Relaxed point defects in GaGeTe (R-3m)

Each is one defect in a periodic cell, named by the atoms that it adds and removes. Nearby atoms may have rearranged, and its site needn't be the most stable one. Unless it was free, the lattice is the bulk crystal's, which may come from another functional.

Te in place of one Ge atom (Ga16Ge15Te17, charge +2), relaxed in r2SCAN+rVV10:
48
Lattice="2.0248 -10.5213 0 -10.1241 -3.5071 0 0 -4.6761 -11.6913" pbc="T T T"
Ge -6.046 -17.541 -11.281
Ge -4.032 -14.056 -11.275
Ge 0.007 -14.018 -11.27
Ge -6.075 -10.532 -11.265
Ge -4.067 -7.004 -11.267
Ge -7.875 -14.151 -11.218
Ge -2.238 -10.633 -11.217
Ge -0.008 -6.779 -11.215
Ga -8.098 -14.056 -8.786
Ga -4.044 -14.059 -8.842
Ga -0.007 -14.069 -8.84
Ga -6.074 -10.541 -8.833
Ga -2.034 -10.544 -8.781
Ga -8.099 -7.049 -8.85
Ga -4.076 -7.034 -8.834
Ga -0.006 -7.045 -8.784
Te -6.06 -15.238 -7.588
Te -8.094 -11.717 -7.576
Te -4.056 -11.729 -7.575
Te 0.003 -11.728 -7.587
Te -6.079 -8.216 -7.575
Te -2.035 -8.204 -7.577
Te -4.045 -4.701 -7.578
Te 0.007 -4.696 -7.581
Te -8.099 -14.003 -4.123
Te -4.054 -13.995 -4.123
Te -6.062 -10.497 -4.123
Te -2.027 -10.487 -4.124
Te -8.059 -6.961 -4.136
Te -4.048 -6.986 -4.12
Te 0.012 -7.035 -4.131
Te -2.074 -3.439 -4.127
Ga 0 -4.644 -3.125
Ga -8.054 -11.673 -2.858
Ga -4.031 -11.665 -2.852
Ga 0.005 -11.623 -2.855
Ga -6.051 -8.179 -2.863
Ga -2.034 -8.164 -2.86
Ga -4.071 -4.662 -2.862
Ga -8.095 -4.626 -2.86
Ge -8.086 -11.75 -0.429
Ge -4.052 -11.689 -0.419
Ge -6.005 -8.158 -0.431
Ge -2.026 -8.234 -0.431
Ge -8.052 -4.654 -0.429
Te 0.007 -4.679 -0.416
Ge -4.112 -4.63 -0.432
Ge -2.092 -1.134 -0.426
